Relaxed structures from a DFT study of gaseous PH2; name: phosphorus dihydride

They can include metastable forms and fragments. An ion may have rearranged or come apart. Learned potentials proposed many of the starting structures.

The neutral form of PH2 (2 H and 1 P atoms, doublet), relaxed in ωB97X-D3(BJ):
3
pbc="F F F"
P -0.273 0.369 -0.47
H -0.607 0.089 0.881
H 0.88 -0.457 -0.411

The cation of PH2 (2 H and 1 P atoms, charge +1, singlet), relaxed in ωB97X-D3(BJ):
3
pbc="F F F"
P -0.254 0.395 -0.461
H -0.618 0.078 0.877
H 0.873 -0.473 -0.416

The anion of PH2 (2 H and 1 P atoms, charge -1, singlet), relaxed in ωB97X-D3(BJ):
3
pbc="F F F"
P -0.25 0.36 -0.494
H -0.654 0.116 0.856
H 0.904 -0.476 -0.362
